Relaxed point defects in LaYO4 (Cm)

Each is one defect in a periodic cell, named by the atoms that it adds and removes. Nearby atoms may have rearranged, and its site needn't be the most stable one. Unless it was free, the lattice is the bulk crystal's, which may come from another functional.

Mg in place of one Y atom (La9MgO36Y8, charge -1), loosely relaxed in r2SCAN:
54
Lattice="5.7692 3.9813 6.3897 4.2204 -5.9719 -6.4053 4.2204 5.9719 -6.4053" pbc="T T T"
La 8.429 0.004 -12.744
O 8.411 -0.055 -10.304
Y 7.45 1.956 -9.746
O 10.662 1.777 -9.512
O 6.381 -0.026 -8.68
O 5.196 0.008 -7.764
O 5.198 -3.982 -7.745
O 8.503 2 -7.659
O 5.233 3.998 -7.713
La 10.771 1.954 -6.627
La 7.546 0.094 -6.471
La 4.211 -1.988 -6.379
La 7.543 3.918 -6.404
O 6.476 -1.975 -5.732
O 9.806 -0.007 -5.748
O 6.38 1.995 -5.666
O 9.828 3.994 -5.74
O 6.473 5.995 -5.683
O 10.822 1.991 -3.957
O 4.248 -1.974 -3.865
O 7.558 0.062 -3.943
O 4.148 1.998 -3.9
O 7.52 3.974 -3.927
O 10.927 5.979 -3.904
Mg 6.263 5.662 -3.601
Y 6.458 -1.85 -3.477
Y 9.777 0.035 -3.472
Y 3.051 3.989 -3.474
Y 9.744 3.999 -3.464
Y 3.105 0.013 -3.437
Y 6.417 2.032 -3.438
O 2.171 -1.957 -2.263
O 2.16 1.998 -2.261
O 5.526 3.985 -2.292
O 8.882 6.004 -2.256
O 8.854 -1.962 -2.244
O 5.529 0.05 -2.246
O 8.854 2.006 -2.243
O 7.629 -1.948 -1.377
O 4.327 0.008 -1.357
O 4.318 3.968 -1.396
O 7.656 1.984 -1.339
O 7.701 5.889 -1.35
La 3.283 1.975 -0.026
La 6.622 3.987 -0.04
La 9.918 5.968 0
La 6.67 0.015 0.053
O 8.849 7.969 0.629
O 8.948 0.015 0.715
O 5.542 1.995 0.727
O 8.894 3.952 0.696
O 3.432 2.127 2.483
O 6.653 3.994 2.48
Y 5.681 1.975 3.007

Mg in place of one Y atom (La9MgO36Y8, charge +1), loosely relaxed in r2SCAN:
54
Lattice="5.7692 3.9813 6.3897 4.2204 -5.9719 -6.4053 4.2204 5.9719 -6.4053" pbc="T T T"
O 8.38 -0.064 -10.32
Y 7.416 1.957 -9.748
O 10.817 1.483 -9.338
O 6.352 -0.022 -8.671
O 5.196 -3.978 -7.751
O 5.174 0.049 -7.757
O 8.524 2.009 -7.672
O 5.247 3.987 -7.693
La 7.581 0.091 -6.487
La 10.752 2.02 -6.485
La 4.224 -1.985 -6.357
La 7.565 3.934 -6.432
La 14.163 3.997 -6.376
La 4.237 2.013 -6.317
O 9.836 -0.01 -5.758
O 6.548 -2.036 -5.653
O 6.416 1.999 -5.663
O 9.839 4.031 -5.721
O 6.431 5.968 -5.685
O 10.804 2.014 -3.977
O 4.277 -1.954 -3.862
O 7.561 0.078 -3.944
O 4.178 2.01 -3.915
O 7.534 3.971 -3.928
O 10.922 5.999 -3.877
Mg 6.151 5.473 -3.685
Y 3.124 0.042 -3.452
Y 9.789 0.039 -3.473
Y 3.039 3.984 -3.474
Y 9.754 3.986 -3.473
Y 6.471 -1.738 -3.428
Y 6.465 2.04 -3.42
O 8.807 -1.988 -2.315
O 2.166 -1.938 -2.267
O 2.157 2.011 -2.265
O 5.523 3.972 -2.282
O 8.749 6.115 -2.315
O 5.549 0.087 -2.239
O 8.858 2.007 -2.232
O 7.521 6.076 -1.763
O 7.62 -1.98 -1.393
O 4.341 0.019 -1.372
O 4.311 3.959 -1.402
O 7.675 1.998 -1.316
La 3.266 1.93 -0.056
La 6.596 3.961 -0.011
La 6.676 0.042 0.064
O 8.891 4.009 0.644
O 8.835 7.943 0.618
O 8.939 0.032 0.716
O 5.511 2.021 0.76
O 6.682 4.014 2.467
O 3.395 1.844 2.666
Y 5.805 2.046 3.009

Mg in place of one Y atom (La9MgO36Y8, atomic moments summing to 0.9 μB), loosely relaxed in r2SCAN:
54
Lattice="5.7692 3.9813 6.3897 4.2204 -5.9719 -6.4053 4.2204 5.9719 -6.4053" pbc="T T T"
La 8.416 -0.001 -12.754
O 8.395 -0.062 -10.307
Y 7.43 1.944 -9.736
O 10.698 1.674 -9.484
O 6.357 -0.031 -8.675
O 5.175 0.028 -7.759
O 5.196 -3.985 -7.749
O 5.238 3.986 -7.706
O 8.506 2.007 -7.648
La 7.555 0.09 -6.482
La 10.758 1.997 -6.54
La 4.22 -1.992 -6.368
La 7.543 3.928 -6.417
O 9.818 -0.011 -5.75
O 6.51 -2.012 -5.697
O 6.383 1.996 -5.664
O 9.821 4.01 -5.734
O 6.454 5.979 -5.682
O 10.802 1.986 -3.972
O 4.263 -1.978 -3.864
O 7.558 0.057 -3.945
O 4.158 2 -3.911
O 7.526 3.957 -3.926
O 10.928 5.989 -3.895
Mg 6.218 5.571 -3.624
Y 6.467 -1.811 -3.454
Y 9.776 0.018 -3.465
Y 3.041 3.989 -3.475
Y 9.753 3.987 -3.478
Y 3.119 0.021 -3.448
Y 6.434 2.023 -3.432
O 2.165 -1.953 -2.27
O 8.835 -1.981 -2.273
O 2.156 1.998 -2.266
O 5.515 3.966 -2.291
O 8.823 6.039 -2.288
O 5.537 0.056 -2.245
O 8.853 1.999 -2.242
O 7.611 5.965 -1.573
O 7.624 -1.972 -1.384
O 4.331 0.007 -1.367
O 4.308 3.955 -1.398
O 7.663 1.984 -1.332
La 3.269 1.94 -0.043
La 6.6 3.973 -0.035
La 9.952 5.988 0.036
La 6.671 0.017 0.056
O 8.84 7.95 0.628
O 8.944 0.018 0.72
O 5.526 2.004 0.734
O 8.885 3.98 0.661
O 6.671 3.997 2.467
O 3.403 2.003 2.553
Y 5.751 2.01 3
